Relaxed structures from a DFT study of these cases:
- N on O's site with added F near the interface of amorphous SiO2 on amorphous InGaZnO4 (model 2)
- N on O's site near the interface of amorphous SiO2 on amorphous InGaZnO4 (model 2)

They can include metastable forms and reference structures, such as a clean host or a free molecule. Learned potentials proposed many of the starting structures, and made any amorphous part.

A periodic cell (FGa20In20NO149Si35Zn20, charge -2), relaxed in r2SCAN:
246
Lattice="11 0 0 0 11 0 0 0 26.7144" pbc="T T T"
In 0.055 9.055 0.045
In 8.434 5.86 0.098
O 3.526 9.068 0.135
Zn 9.056 1.157 0.223
O 7.045 1.482 0.182
O 7.255 4.014 0.525
Zn 10.746 3.535 0.615
O 6.734 7.007 0.732
O 6.901 9.602 0.927
O 9.82 10.557 0.978
Ga 2.607 10.551 1.101
O 9.777 7.793 1.232
Zn 2.694 7.593 1.263
Zn 6.127 0.361 1.431
O 9.551 2.418 1.744
O 4.005 6.277 1.694
O 4.29 0.035 1.807
Zn 2.368 2.589 1.766
O 1.481 9.21 1.808
O 1.039 4.096 2.003
O 1.672 0.873 2.134
O 9.102 5.354 2.078
In 8.578 9.227 2.268
Zn 10.608 0.771 2.431
Zn 10.742 6.564 2.353
In 7.93 3.464 2.565
In 5.765 6.71 2.598
O 3.607 3.371 2.935
O 1.526 6.866 2.927
O 6.615 1.916 3.19
In 2.898 5.286 3.206
O 7.526 7.665 3.458
Ga 4.571 10.251 3.48
O 8.972 10.847 3.52
O 6.78 5.088 3.636
Ga 1.645 8.616 3.646
O 3.553 8.751 3.712
O 6.393 10.218 3.711
In 0.121 3.681 3.839
Ga 8.536 6.002 3.844
Zn 4.861 2.404 3.994
O 0.198 1.682 4.201
Zn 1.96 0.869 4.257
Ga 7.397 0.688 4.424
O 9.161 4.109 4.384
O 4.487 6.297 4.448
O 10.116 6.771 4.413
O 3.907 0.65 4.481
O 0.952 10.059 4.613
Zn 10.13 0.151 5.124
O 1.63 4.71 5.06
Zn 6.935 8.704 5.115
Ga 5.795 5.196 5.338
Ga 3.753 7.756 5.477
O 8.682 1.428 5.6
O 4.66 3.656 5.577
O 1.827 7.829 5.554
O 5.078 9.063 5.95
Ga 2.847 3.67 6.093
In 0.287 6.385 6.146
O 8.358 9.623 6.079
O 6.237 1.018 6.16
O 2.394 1.865 6.177
O 6.699 6.816 6.164
In 9.077 3.334 6.413
O 7.09 4.313 6.436
In 4.368 0.12 6.502
Ga 1.139 9.537 6.47
O 0.028 0.041 6.909
O 4.014 6.758 7.08
Zn 7.926 0.476 7.249
Zn 6.172 2.746 7.227
O 9.58 5.393 7.175
Ga 0.945 1.572 7.323
O 2.747 9.944 7.251
O 10.944 3.111 7.393
Ga 7.766 5.882 7.381
Zn 5.601 7.836 7.525
O 10.939 8.393 7.492
Ga 9.13 8.916 7.555
O 2.862 4.161 7.853
O 8.066 2.344 8.09
O 1.113 6.186 8.26
Ga 3.002 5.976 8.372
O 8.289 7.522 8.439
O 4.526 0.673 8.573
Zn 0.067 4.567 8.706
O 8.498 10.25 8.738
Zn 3.46 2.573 8.846
O 1.783 1.499 8.962
O 5.47 3.117 8.981
O 7.166 5.407 9.121
O 5.491 8.829 9.098
In 3.584 9.802 9.171
Ga 0.72 7.898 9.306
O 2.648 7.845 9.616
Ga 8.587 2.763 9.78
Ga 5.649 4.685 9.927
O 4.104 5.73 9.877
Ga 8.75 6.272 9.887
Zn 10.018 10.679 9.938
O 10.018 1.623 10.054
O 0.679 9.685 10.057
O 9.449 4.463 10.166
In 7.23 9.106 10.19
Ga 0.764 2.098 10.328
O 10.391 7.179 10.397
In 5.319 1.355 10.487
O 1.026 3.946 10.659
O 3.764 2.803 10.836
O 7.361 2.229 11.081
Ga 3.672 7.16 11.137
O 3.678 10.745 11.067
O 7.91 7.223 11.268
O 6.33 10.657 11.393
O 8.951 9.892 11.455
Ga 2.693 4.047 11.568
O 5.912 4.764 11.768
In 1.731 10.294 11.789
O 1.146 1.28 11.872
Zn 10.454 4.33 11.906
O 5.307 7.76 11.884
O 2.813 5.853 12.23
In 9.602 8.071 12.297
O 2.785 8.503 12.358
In 7.991 0.585 12.478
In 4.741 9.654 12.562
Zn 6.773 3.338 12.697
F 10.805 6.139 12.836
In 6.683 6.383 12.823
O 9.632 1.763 13.248
Zn 1.517 7.222 13.175
O 2.426 3.553 13.334
O 0.238 8.817 13.441
O 6.189 1.698 13.46
N 10.111 3.178 13.495
In 0.965 1.989 13.813
O 7.807 4.546 13.866
O 8.27 7.362 13.938
O 1.803 10.889 13.912
In 3.332 5.125 14.248
O 8.108 10.475 14.206
O 5.027 10.499 14.347
O 5.157 6.21 14.431
Si 0.768 9.878 14.599
Si 5.386 1.007 14.697
Si 9.004 3.827 14.709
O 4.005 1.833 15.005
O 2.029 6.586 15.052
O 10.6 10.816 15.175
Si 8.074 7.716 15.512
Si 9.059 10.393 15.467
O 3.928 8.263 15.641
O 1.516 2.602 15.689
O 8.354 2.675 15.655
Si 5.18 7.255 15.701
O 6.511 8.131 15.7
O 9.865 4.767 15.764
O 1.399 9.034 15.821
Si 2.42 7.825 16.044
O 9.112 8.845 15.974
O 6.219 1.176 16.09
Si 3.045 2.534 16.072
O 3.759 4.098 16.224
Si 7.677 1.573 16.631
O 8.241 6.525 16.59
O 8.615 0.277 16.737
O 4.969 6.321 17.013
Si 9.358 5.497 17.129
Si 4.699 4.789 17.413
O 3.121 1.91 17.553
O 6.112 4.068 17.576
O 2.425 7.473 17.611
O 10.472 6.253 18.05
O 7.592 2.097 18.165
O 8.649 4.489 18.163
O 0.716 0.777 18.366
Si 7.346 3.634 18.545
Si 2.008 1.754 18.703
O 3.9 4.677 18.794
O 1.414 3.179 19.193
Si 2.509 7.888 19.164
O 9.876 9.761 19.244
O 2.941 9.421 19.432
Si 10.844 0.052 19.54
Si 10.784 6.538 19.633
O 1.073 7.499 19.776
O 2.904 1.062 19.867
O 3.61 7.011 19.932
O 7.053 3.843 20.104
Si 3.8 5.447 20.219
O 9.911 1.137 20.323
O 0.045 5.105 20.374
O 9.63 7.411 20.389
Si 2.56 10.61 20.478
Si 1.204 3.98 20.588
Si 9.274 8.985 20.583
O 0.963 10.546 20.614
O 2.561 4.771 20.993
O 7.686 9.068 20.954
O 5.145 5.364 21.06
Si 6.408 4.453 21.451
O 0.945 2.857 21.724
Si 9.396 0.593 21.774
O 9.824 9.979 21.805
O 7.773 0.556 21.866
O 3.231 10.53 21.913
O 7.423 5.391 22.245
Si 7.247 10.033 22.22
O 5.845 3.204 22.293
O 5.659 9.884 22.324
O 10.047 1.516 22.922
Si 4.393 10.603 23.016
Si 0.471 2.273 23.157
O 8.774 7.446 23.326
O 4.869 1.08 23.448
O 9.709 5.078 23.377
Si 8.307 5.894 23.509
Si 5.31 2.609 23.673
O 7.883 9.784 23.695
O 1.401 1.232 23.999
O 3.966 3.37 24.213
O 0.498 3.504 24.181
O 1.036 6.01 24.284
O 3.817 9.857 24.307
Si 8.891 8.692 24.368
Si 10.841 4.93 24.498
O 6.484 2.818 24.774
O 3.332 7.308 24.845
O 10.351 9.15 24.801
O 7.618 5.646 24.914
Si 2.13 6.377 25.423
Si 4.037 8.678 25.384
O 5.639 8.473 25.463
Si 1.233 1.28 25.64
Si 3.493 3.521 25.754
O 8.182 8.239 25.775
O 10.273 4.936 26.03
O 2.791 4.956 25.962
O 10.81 1.852 26.153
O 2.404 2.363 26.237
O 1.573 10.824 26.244
Si 6.411 2.921 26.402
O 1.356 7.176 26.588
Si 6.783 8.382 26.578
O 4.796 3.173 26.688

A periodic cell (FGa20In20NO149Si35Zn20), relaxed in r2SCAN:
246
Lattice="11 0 0 0 11 0 0 0 26.7144" pbc="T T T"
In 8.387 5.772 0.086
In 10.986 9.029 0.07
Zn 9.012 1.157 0.24
O 6.975 1.444 0.159
O 3.519 9.05 0.152
O 7.235 3.945 0.539
Zn 10.72 3.512 0.622
O 6.699 6.9 0.74
O 6.799 9.479 0.903
Zn 5.891 0.163 0.987
O 9.737 10.544 0.992
Ga 2.537 10.515 1.113
Zn 2.659 7.562 1.245
O 9.727 7.813 1.305
Zn 2.343 2.544 1.739
O 3.955 6.239 1.688
O 4.222 0.047 1.795
O 9.531 2.407 1.791
O 1.435 9.171 1.818
O 1.012 4.072 2.021
O 9.07 5.328 2.093
O 1.616 0.841 2.165
In 8.485 9.235 2.271
Zn 10.701 6.556 2.354
Zn 10.557 0.728 2.451
In 7.891 3.441 2.59
In 5.718 6.657 2.592
O 1.482 6.831 2.945
O 3.52 3.323 2.977
In 2.834 5.244 3.187
O 6.598 2.006 3.361
O 7.464 7.643 3.454
Ga 4.56 10.264 3.464
O 8.933 10.829 3.538
O 6.75 5.07 3.647
Ga 1.619 8.589 3.641
O 3.527 8.757 3.702
O 6.363 10.196 3.748
In 0.057 3.613 3.803
Ga 8.488 5.988 3.838
Zn 4.816 2.401 4.021
Zn 1.913 0.833 4.266
O 0.157 1.642 4.255
Ga 7.358 0.676 4.429
O 9.142 4.075 4.408
O 4.439 6.26 4.41
O 10.064 6.741 4.427
O 3.856 0.631 4.486
O 0.908 10.017 4.617
O 1.54 4.647 5.079
Zn 6.884 8.686 5.108
Zn 10.077 0.095 5.153
Ga 5.73 5.151 5.336
Ga 3.717 7.722 5.441
O 1.791 7.784 5.541
O 8.63 1.356 5.649
O 4.569 3.649 5.598
O 5.028 9.022 5.952
Ga 2.766 3.623 6.127
In 0.248 6.334 6.117
O 6.654 6.744 6.128
O 8.32 9.572 6.076
O 6.175 0.973 6.222
O 2.359 1.807 6.274
In 9.034 3.257 6.42
O 7.041 4.237 6.414
In 4.302 0.086 6.501
Ga 1.085 9.486 6.458
O 10.979 10.975 6.934
O 3.982 6.673 7.009
O 9.556 5.315 7.127
O 2.687 9.899 7.249
Zn 7.854 0.4 7.28
Zn 6.146 2.696 7.263
Ga 7.741 5.807 7.326
Ga 0.888 1.49 7.406
O 10.89 3.029 7.421
O 10.872 8.324 7.439
Zn 5.56 7.758 7.479
Ga 9.051 8.846 7.56
O 2.814 4.117 7.891
O 8.035 2.277 8.132
O 1.079 6.098 8.167
Ga 2.982 5.956 8.345
O 8.223 7.412 8.359
O 4.421 0.647 8.568
Zn 0.014 4.511 8.681
O 8.365 10.138 8.756
Zn 3.341 2.509 8.854
O 5.42 3.074 9.01
O 5.404 8.761 9.034
O 1.669 1.429 9.08
O 7.207 5.256 9.07
Ga 0.672 7.816 9.212
In 3.528 9.743 9.156
O 2.586 7.758 9.52
Ga 8.585 2.704 9.812
O 4.202 5.775 9.777
Ga 8.735 6.182 9.818
Ga 5.676 4.655 9.924
O 0.489 9.569 10.039
Zn 9.837 10.599 9.969
O 9.961 1.523 10.151
O 9.482 4.375 10.155
O 10.376 7.032 10.242
In 7.026 8.962 10.273
In 5.265 1.364 10.422
Ga 0.694 2.011 10.499
O 3.682 2.672 10.837
O 1.035 3.832 10.806
O 3.49 10.648 11.029
O 7.357 2.176 11.126
Ga 3.75 7.11 11.079
O 7.897 7.155 11.156
O 6.087 10.644 11.297
O 8.719 9.791 11.468
Ga 2.728 3.949 11.642
In 1.572 10.159 11.726
O 5.949 4.76 11.756
O 5.341 7.891 11.825
Zn 10.53 4.606 11.917
O 0.902 1.137 12.089
O 3.046 5.717 12.203
In 9.651 8.054 12.209
O 2.761 8.32 12.22
In 7.623 0.416 12.44
Zn 6.926 3.408 12.723
In 4.424 9.68 12.705
N 10.813 6.336 12.761
In 6.72 6.447 12.765
Zn 1.563 7.088 13.083
O 0.336 9.12 13.286
O 2.575 3.469 13.416
O 6.186 1.829 13.501
O 10.305 3.429 13.625
O 8.079 4.757 13.622
O 8.147 7.686 13.789
O 2.461 10.546 13.775
O 8.971 0.565 13.879
In 0.963 2.111 13.891
In 3.512 5.101 14.241
F 10.485 6.174 14.201
O 5.595 10.463 14.182
O 5.317 6.255 14.407
Si 1.172 9.896 14.477
Si 9.149 4.024 14.64
Si 5.602 0.972 14.765
O 0.192 0.089 15.03
O 2.234 6.561 15.013
O 4.15 1.545 15.222
Si 9.555 10.913 15.197
O 8.207 2.893 15.336
Si 8.222 8.059 15.363
O 9.114 9.391 15.467
O 1.643 2.497 15.73
Si 5.352 7.247 15.728
O 4.089 8.258 15.658
O 1.498 8.954 15.739
O 6.666 8.143 15.844
O 9.812 4.688 15.991
Si 2.567 7.792 16.033
O 6.558 1.077 16.085
Si 3.168 2.43 16.131
O 3.888 3.999 16.139
O 8.876 7.032 16.397
O 9.167 0.738 16.522
Si 7.952 1.797 16.49
O 5.14 6.205 16.955
Si 9.368 5.712 17.159
Si 4.657 4.74 17.425
O 2.548 7.497 17.61
O 3.171 1.973 17.668
O 5.888 3.84 17.875
O 7.976 2.418 17.979
O 8.167 5.082 18.044
O 10.521 6.134 18.211
O 0.75 0.792 18.408
Si 7.36 3.785 18.555
O 3.627 4.847 18.637
Si 2.024 1.778 18.785
Si 2.574 7.911 19.176
O 1.405 3.189 19.275
O 9.872 9.775 19.269
O 2.983 9.451 19.43
Si 10.859 0.057 19.565
Si 10.855 6.538 19.749
O 1.13 7.523 19.764
O 2.903 1.076 19.956
O 3.65 7.048 20.003
Si 3.808 5.457 20.138
O 7.317 3.75 20.165
O 9.93 1.14 20.358
O 9.703 7.431 20.477
Si 2.566 10.598 20.51
O 0.146 5.148 20.553
Si 9.302 8.995 20.623
O 0.969 10.511 20.626
Si 1.281 3.989 20.679
O 5.278 5.245 20.698
O 2.682 4.734 21.035
O 7.709 9.059 20.98
Si 6.469 4.412 21.379
Si 9.403 0.599 21.804
O 1.02 2.858 21.805
O 7.781 0.547 21.913
O 9.835 9.989 21.85
O 3.207 10.465 21.957
O 7.348 5.423 22.249
Si 7.25 10.02 22.239
O 5.793 3.249 22.266
O 5.66 9.883 22.334
O 10.05 1.529 22.95
Si 4.393 10.598 23.023
Si 0.477 2.266 23.198
O 4.845 1.095 23.411
O 9.623 4.98 23.409
O 8.786 7.389 23.363
Si 8.252 5.856 23.517
Si 5.267 2.626 23.638
O 7.854 9.731 23.725
O 1.388 1.212 24.047
O 3.916 3.359 24.211
O 0.484 3.483 24.245
O 0.936 6.01 24.295
Si 8.868 8.645 24.386
O 3.864 9.891 24.364
Si 10.777 4.894 24.51
O 6.432 2.82 24.761
O 3.219 7.331 24.828
O 10.312 9.133 24.839
O 7.544 5.611 24.92
Si 2.046 6.372 25.415
Si 3.994 8.652 25.381
O 5.58 8.33 25.453
Si 1.198 1.262 25.673
Si 3.444 3.521 25.746
O 8.158 8.16 25.794
O 2.732 4.955 25.948
O 10.226 4.908 26.057
O 10.777 1.831 26.201
O 2.369 2.355 26.282
O 1.523 10.801 26.275
Si 6.356 2.905 26.383
Si 6.735 8.247 26.549
O 1.292 7.151 26.613
O 4.75 3.178 26.689

A periodic cell (FGa20In20NO149Si35Zn20), relaxed in r2SCAN:
246
Lattice="11 0 0 0 11 0 0 0 26.7144" pbc="T T T"
In 8.395 5.766 0.093
O 3.526 9.047 0.144
In 10.998 9.015 0.074
Zn 9.024 1.141 0.241
O 6.987 1.435 0.163
O 7.242 3.934 0.542
Zn 10.73 3.498 0.619
O 6.703 6.894 0.743
O 6.809 9.469 0.913
Zn 5.902 0.154 0.987
O 9.746 10.529 1.001
Ga 2.549 10.505 1.109
Zn 2.682 7.554 1.246
O 9.738 7.796 1.308
Zn 2.354 2.529 1.741
O 3.97 6.228 1.701
O 4.236 0.028 1.799
O 9.546 2.391 1.796
O 1.451 9.158 1.82
O 1.024 4.058 2.021
O 9.08 5.313 2.1
O 1.628 0.826 2.168
In 8.494 9.214 2.277
Zn 10.715 6.539 2.355
Zn 10.568 0.708 2.455
In 7.902 3.423 2.59
In 5.738 6.64 2.602
O 1.495 6.815 2.949
O 3.524 3.302 2.995
In 2.846 5.228 3.188
O 6.615 1.983 3.363
O 7.484 7.622 3.468
Ga 4.579 10.24 3.465
Ga 1.635 8.57 3.64
O 8.947 10.798 3.555
O 6.767 5.052 3.661
O 3.544 8.732 3.7
In 0.061 3.587 3.796
Ga 8.508 5.963 3.849
O 6.38 10.17 3.763
Zn 4.835 2.379 4.019
Zn 1.925 0.809 4.266
O 0.167 1.618 4.258
Ga 7.37 0.656 4.439
O 9.151 4.044 4.41
O 4.466 6.235 4.422
O 10.083 6.717 4.437
O 3.87 0.61 4.483
O 0.932 9.992 4.625
O 1.553 4.619 5.076
Zn 6.913 8.667 5.129
Zn 10.095 0.068 5.159
Ga 5.757 5.135 5.356
Ga 3.734 7.698 5.438
O 4.594 3.619 5.61
O 1.81 7.758 5.551
O 8.645 1.321 5.665
O 5.038 8.996 5.95
Ga 2.778 3.58 6.106
In 0.268 6.298 6.124
O 8.339 9.535 6.132
O 6.188 0.946 6.214
O 6.699 6.744 6.164
O 2.357 1.771 6.274
In 9.05 3.219 6.433
O 7.065 4.229 6.428
In 4.318 0.063 6.495
Ga 1.119 9.46 6.467
O 10.99 10.935 6.934
O 4.002 6.636 7.005
O 9.597 5.251 7.104
Zn 6.143 2.681 7.248
Zn 7.852 0.358 7.297
Ga 7.804 5.799 7.337
O 2.712 9.892 7.262
Ga 0.888 1.452 7.415
O 10.889 2.984 7.473
Zn 5.564 7.731 7.484
O 10.929 8.311 7.491
Ga 9.109 8.843 7.615
O 2.795 4.073 7.87
O 8.008 2.238 8.133
O 1.095 6.086 8.181
Ga 2.983 5.9 8.311
O 8.461 7.321 8.41
O 4.438 0.664 8.561
Zn 0.044 4.476 8.735
Zn 3.32 2.47 8.842
O 8.347 10.093 8.804
O 5.406 3.086 8.988
O 5.451 8.784 8.998
O 1.66 1.366 9.094
O 7.133 5.335 9.054
Ga 0.725 7.805 9.241
In 3.583 9.765 9.165
O 2.603 7.815 9.52
Ga 8.542 2.65 9.822
O 4.134 5.763 9.779
Ga 5.627 4.67 9.889
Ga 8.687 6.115 9.896
O 9.936 1.494 10.135
O 0.341 9.451 10.127
Zn 9.751 10.578 10.091
O 9.389 4.333 10.165
O 10.62 6.685 10.349
In 6.994 8.978 10.335
In 5.264 1.412 10.425
Ga 0.662 1.994 10.48
O 3.651 2.699 10.817
O 0.975 3.825 10.752
O 3.432 10.668 11.024
O 7.311 2.162 11.139
Ga 3.675 7.132 11.067
O 7.926 7.185 11.166
O 6.012 10.663 11.292
Ga 2.673 3.97 11.605
O 8.629 9.83 11.581
O 5.917 4.779 11.712
In 1.527 10.161 11.704
O 5.277 7.925 11.755
Zn 10.471 4.612 11.947
N 10.732 6.562 11.873
O 0.852 1.143 12.084
O 2.935 5.744 12.167
O 2.718 8.343 12.225
In 7.472 0.398 12.557
In 9.468 8.15 12.566
Zn 6.941 3.463 12.68
In 6.588 6.479 12.723
In 4.355 9.704 12.725
Zn 1.36 7.125 12.916
O 0.328 9.144 13.266
O 2.49 3.506 13.383
O 6.127 1.964 13.517
O 10.308 3.558 13.633
O 8.07 4.831 13.58
O 7.731 7.887 13.736
O 2.424 10.585 13.774
O 8.922 0.725 13.878
In 0.914 2.125 13.882
O 5.603 10.582 14.107
In 3.38 5.164 14.229
O 5.212 6.25 14.384
Si 1.129 9.939 14.472
Si 9.122 4.142 14.639
F 9.849 7.391 14.607
Si 5.561 1.073 14.758
O 2.041 6.623 14.906
O 0.122 0.126 14.98
O 4.095 1.581 15.223
Si 9.475 10.987 15.178
Si 8.219 8.041 15.333
O 8.243 3.043 15.442
O 8.901 9.52 15.417
O 3.98 8.256 15.555
O 1.592 2.539 15.718
Si 5.288 7.289 15.689
O 9.814 5.001 15.837
O 6.587 8.17 15.821
O 1.431 9.025 15.754
O 6.547 1.169 16.049
Si 2.46 7.811 15.966
Si 3.116 2.477 16.128
O 3.826 4.044 16.129
O 9.167 0.826 16.515
Si 7.937 1.863 16.51
O 8.588 7.146 16.65
O 5.02 6.272 16.933
Si 9.344 5.837 17.157
Si 4.643 4.783 17.393
O 2.473 7.49 17.543
O 3.139 2.002 17.656
O 5.947 3.949 17.756
O 7.896 2.373 18.036
O 8.329 4.979 18.077
O 10.551 6.246 18.157
O 0.735 0.822 18.406
Si 7.36 3.797 18.547
O 3.679 4.795 18.666
Si 2.012 1.801 18.789
Si 2.56 7.924 19.106
O 1.398 3.211 19.282
O 9.859 9.809 19.262
O 2.964 9.47 19.359
Si 10.853 0.081 19.563
Si 10.855 6.58 19.717
O 1.147 7.541 19.771
O 2.9 1.085 19.944
O 3.667 7.07 19.897
O 7.226 3.788 20.148
Si 3.799 5.488 20.133
O 9.936 1.164 20.371
O 0.104 5.17 20.504
O 9.705 7.461 20.462
Si 2.567 10.595 20.471
Si 9.299 9.021 20.612
O 0.97 10.518 20.609
Si 1.253 4.032 20.669
O 5.231 5.31 20.796
O 2.635 4.813 21.02
O 7.711 9.078 20.984
Si 6.431 4.437 21.398
Si 9.41 0.615 21.813
O 1.008 2.912 21.814
O 9.84 10.005 21.846
O 7.788 0.562 21.935
O 3.226 10.437 21.911
Si 7.262 10.031 22.249
O 5.78 3.251 22.274
O 7.358 5.411 22.26
O 5.674 9.885 22.349
O 10.062 1.541 22.96
Si 4.386 10.588 23.004
Si 0.487 2.284 23.2
O 4.815 1.091 23.401
O 9.635 4.975 23.421
O 8.791 7.381 23.37
Si 8.26 5.847 23.525
Si 5.255 2.616 23.639
O 7.87 9.732 23.733
O 1.402 1.221 24.041
O 3.913 3.356 24.222
O 0.497 3.483 24.271
O 0.946 6.008 24.305
O 3.85 9.873 24.341
Si 8.877 8.638 24.39
Si 10.787 4.894 24.523
O 6.425 2.797 24.763
O 3.237 7.314 24.834
O 10.323 9.121 24.846
O 7.553 5.601 24.929
Si 2.059 6.364 25.423
Si 4.001 8.648 25.371
O 5.591 8.342 25.453
Si 1.206 1.255 25.667
Si 3.449 3.514 25.757
O 8.166 8.155 25.8
O 2.737 4.947 25.966
O 10.237 4.909 26.071
O 10.783 1.817 26.202
O 2.374 2.346 26.291
O 1.532 10.794 26.272
Si 6.362 2.893 26.385
O 1.308 7.146 26.62
Si 6.742 8.242 26.552
O 4.756 3.168 26.699

A periodic cell (FGa20In20NO149Si35Zn20, charge +1, net moment 1 μB), relaxed in r2SCAN:
246
Lattice="11 0 0 0 11 0 0 0 26.7144" pbc="T T T"
In 8.418 5.817 0.113
In 10.98 9.032 0.051
Zn 9.019 1.164 0.231
O 6.984 1.478 0.165
O 3.515 9.036 0.16
Zn 10.732 3.516 0.598
O 7.237 3.978 0.551
O 6.713 6.924 0.758
Zn 5.88 0.188 0.945
O 6.768 9.494 0.904
O 9.729 10.541 0.986
Ga 2.534 10.509 1.093
Zn 2.651 7.549 1.232
O 9.709 7.793 1.273
Zn 2.354 2.538 1.714
O 3.946 6.228 1.7
O 4.22 0.052 1.774
O 9.554 2.417 1.805
O 1.426 9.171 1.809
O 1.026 4.073 2.003
O 9.084 5.327 2.112
O 1.616 0.838 2.152
In 8.467 9.224 2.244
Zn 10.562 0.71 2.431
Zn 10.696 6.569 2.353
In 7.888 3.441 2.573
In 5.711 6.653 2.59
O 1.472 6.83 2.947
O 3.484 3.297 3.02
In 2.813 5.231 3.176
O 6.603 2 3.351
Ga 4.561 10.247 3.428
O 7.457 7.636 3.457
O 8.93 10.799 3.531
O 6.746 5.065 3.648
Ga 1.627 8.587 3.625
O 3.532 8.74 3.703
In 0.031 3.581 3.75
Ga 8.485 5.987 3.84
O 6.356 10.177 3.753
Zn 4.822 2.378 4.005
Zn 1.917 0.82 4.232
O 0.155 1.622 4.252
Ga 7.362 0.658 4.399
O 9.141 4.074 4.407
O 4.427 6.236 4.436
O 10.047 6.761 4.439
O 3.859 0.608 4.462
O 0.919 9.998 4.618
Zn 10.083 0.077 5.128
O 1.514 4.631 5.064
Zn 6.878 8.677 5.101
Ga 5.737 5.132 5.327
Ga 3.709 7.697 5.453
O 8.624 1.331 5.631
O 4.585 3.619 5.609
O 1.788 7.759 5.553
O 5.021 8.991 5.962
Ga 2.757 3.591 6.068
In 0.246 6.318 6.095
O 6.66 6.733 6.144
O 8.293 9.557 6.104
O 6.165 0.955 6.205
O 2.357 1.776 6.243
In 9.015 3.234 6.387
O 7.047 4.234 6.42
In 4.297 0.054 6.466
Ga 1.09 9.456 6.456
O 10.96 10.933 6.922
O 9.56 5.303 7.133
O 3.959 6.673 7.066
Zn 6.115 2.683 7.208
O 2.689 9.875 7.249
Zn 7.838 0.38 7.251
Ga 7.746 5.8 7.336
Ga 0.872 1.459 7.351
O 10.86 2.985 7.392
Zn 5.566 7.737 7.473
O 10.882 8.297 7.466
Ga 9.081 8.851 7.56
O 2.753 4.074 7.839
O 8.02 2.258 8.116
O 1.057 6.097 8.225
Ga 2.942 5.88 8.338
O 8.273 7.414 8.4
O 4.434 0.608 8.543
Zn 10.987 4.484 8.599
Zn 3.324 2.462 8.781
O 8.389 10.144 8.765
O 1.655 1.383 9.018
O 5.388 3.079 8.953
O 5.436 8.719 9.04
O 7.144 5.315 9.084
In 3.568 9.703 9.131
Ga 0.648 7.782 9.252
O 2.566 7.788 9.619
Ga 8.576 2.696 9.782
Ga 8.715 6.187 9.842
Ga 5.614 4.65 9.881
O 4.009 5.631 9.874
O 0.444 9.53 10.046
Zn 9.853 10.633 9.978
O 9.469 4.395 10.095
O 9.962 1.555 10.206
In 7.092 8.976 10.212
In 5.271 1.352 10.364
O 10.374 7.018 10.384
Ga 0.747 1.973 10.468
O 3.638 2.6 10.763
O 1.074 3.804 10.796
O 3.523 10.593 11.026
O 7.314 2.203 11.085
Ga 3.639 7.079 11.131
O 7.894 7.153 11.209
O 6.125 10.632 11.263
O 8.743 9.795 11.489
Ga 2.809 3.985 11.558
O 5.822 4.772 11.715
In 1.606 10.05 11.679
Zn 10.519 4.425 11.816
O 5.289 7.826 11.791
O 0.987 1.016 11.988
In 9.632 8.028 12.227
O 2.844 5.741 12.278
O 2.768 8.335 12.349
In 7.66 0.46 12.38
In 4.528 9.648 12.636
Zn 6.737 3.4 12.677
In 6.639 6.453 12.766
F 10.837 6.242 12.865
O 2.889 3.342 13.303
Zn 1.578 7.099 13.286
O 0.33 8.901 13.306
O 6.183 1.794 13.499
N 10.021 3.62 13.524
O 7.735 4.819 13.68
In 1.619 1.711 13.83
O 2.309 10.584 13.833
O 8.881 0.734 13.894
O 8.286 7.551 13.851
O 10.75 2.732 14.151
O 5.581 10.429 14.184
In 3.47 5.011 14.297
O 5.192 6.26 14.369
Si 1.055 9.798 14.504
Si 8.855 4.223 14.695
Si 5.654 0.93 14.779
O 0.101 10.984 15.013
O 2.164 6.453 15.123
Si 9.479 0.032 15.176
O 4.214 1.489 15.288
Si 8.16 8.135 15.37
O 8.917 9.538 15.383
O 8.101 3.096 15.555
O 1.829 2.501 15.683
Si 5.274 7.252 15.68
O 3.991 8.236 15.653
O 6.564 8.178 15.656
O 1.412 8.852 15.746
O 9.676 5.127 15.768
O 6.621 1.05 16.085
Si 2.51 7.733 16.102
Si 3.297 2.42 16.23
O 4.005 3.982 16.192
O 9.209 0.866 16.523
Si 7.943 1.853 16.577
O 8.736 7.3 16.617
O 5.176 6.242 16.942
Si 9.326 5.907 17.162
Si 4.71 4.791 17.474
O 2.539 7.509 17.678
O 3.243 1.97 17.759
O 5.934 3.921 17.975
O 8.257 5.062 18.024
O 7.933 2.394 18.095
O 10.548 6.241 18.164
O 0.789 0.799 18.429
Si 7.415 3.823 18.624
O 3.634 4.914 18.642
Si 2.05 1.789 18.837
Si 2.576 7.944 19.245
O 1.42 3.21 19.271
O 9.879 9.798 19.259
O 2.989 9.484 19.479
Si 10.869 0.073 19.573
Si 10.85 6.582 19.736
O 1.127 7.561 19.819
O 2.897 1.104 20.038
O 3.654 7.079 20.06
O 7.402 3.854 20.227
Si 3.802 5.484 20.164
O 9.935 1.163 20.35
O 9.675 7.452 20.45
O 0.124 5.168 20.498
Si 9.283 9.021 20.606
Si 2.555 10.619 20.569
Si 1.262 4.018 20.668
O 5.272 5.243 20.706
O 0.958 10.524 20.653
O 2.659 4.765 21.038
O 7.689 9.086 20.957
Si 6.478 4.46 21.417
Si 9.389 0.622 21.79
O 0.986 2.896 21.798
O 9.812 10.009 21.838
O 7.766 0.575 21.886
O 3.178 10.476 22.021
Si 7.234 10.049 22.216
O 5.82 3.263 22.271
O 7.293 5.5 22.308
O 5.644 9.909 22.317
O 10.034 1.542 22.945
Si 4.398 10.621 23.046
Si 0.458 2.285 23.19
O 4.862 1.116 23.427
O 9.594 5.005 23.417
O 8.794 7.429 23.376
Si 8.241 5.907 23.55
Si 5.282 2.649 23.642
O 7.834 9.768 23.707
O 1.382 1.236 24.032
O 3.928 3.382 24.206
O 0.458 3.495 24.245
O 0.921 6.022 24.28
Si 8.856 8.699 24.381
O 3.897 9.924 24.404
Si 10.759 4.91 24.505
O 6.444 2.859 24.768
O 3.196 7.355 24.806
O 10.3 9.196 24.832
O 7.554 5.67 24.963
Si 2.034 6.385 25.396
Si 3.991 8.654 25.382
O 5.568 8.299 25.455
Si 1.202 1.271 25.657
Si 3.447 3.542 25.738
O 8.15 8.227 25.796
O 2.727 4.973 25.935
O 10.23 4.925 26.061
O 10.782 1.831 26.203
O 2.373 2.369 26.271
O 1.53 10.809 26.257
Si 6.361 2.941 26.388
Si 6.725 8.26 26.547
O 1.281 7.159 26.6
O 4.75 3.203 26.692
